Relaxed crystal structures

ZrMnSi2 (Pbam), relaxed in r2SCAN:
{"group": "Pbam", "cell": {"a": 9.148, "b": 9.911, "c": 7.875}, "sites": [["Zr", "4g", 0.1674, 0.1795, 0], ["Zr", "8i", 0.1736, 0.4525, 0.2468], ["Mn", "4e", 0, 0, 0.2428], ["Mn", "8i", 0.0859, 0.7505, 0.2532], ["Si", "4g", 0.0395, 0.6179, 0], ["Si", "4g", 0.125, 0.8932, 0], ["Si", "4h", 0.0361, 0.6168, 0.5], ["Si", "4h", 0.1054, 0.9049, 0.5], ["Si", "8i", 0.1619, 0.1799, 0.3505]]}

MoMnAs2 (Pmn21), relaxed in r2SCAN:
{"group": "Pmn2_1", "cell": {"a": 3.41, "b": 5.903, "c": 6.403}, "sites": [["Mo", "2a", 0, 0.2467, 0], ["Mn", "2a", 0, 0.7465, 0.1139], ["As", "2a", 0, 0.0524, 0.3806], ["As", "2a", 0, 0.5506, 0.733]]}

MoMnAs2 (P21/m), relaxed in r2SCAN:
{"group": "P2_1/m", "cell": {"a": 6.041, "b": 3.449, "c": 6.373, "beta": 89.6}, "sites": [["Mo", "2e", 0.0088, 0.25, 0.191], ["Mn", "2e", 0.514, 0.25, 0.2957], ["As", "2e", 0.2001, 0.25, 0.5668], ["As", "2e", 0.7041, 0.25, 0.9213]]}

TiMnPt2 (P4/mmm), relaxed in r2SCAN:
{"group": "P4/mmm", "cell": {"a": 3.949, "c": 3.798}, "sites": [["Ti", "1a", 0, 0, 0], ["Mn", "1c", 0.5, 0.5, 0], ["Pt", "2e", 0, 0.5, 0.5]]}

TiMnPt2 (P4/mmm), relaxed in r2SCAN:
{"group": "P4/mmm", "cell": {"a": 2.841, "c": 7.474}, "sites": [["Mn", "1a", 0, 0, 0], ["Ti", "1b", 0, 0, 0.5], ["Pt", "2h", 0.5, 0.5, 0.2494]]}

TiMnPt2 (I4/mmm), relaxed in r2SCAN:
{"group": "I4/mmm", "cell": {"a": 4, "c": 7.509}, "sites": [["Mn", "2a", 0, 0, 0], ["Ti", "2b", 0, 0, 0.5], ["Pt", "4d", 0, 0.5, 0.25]]}
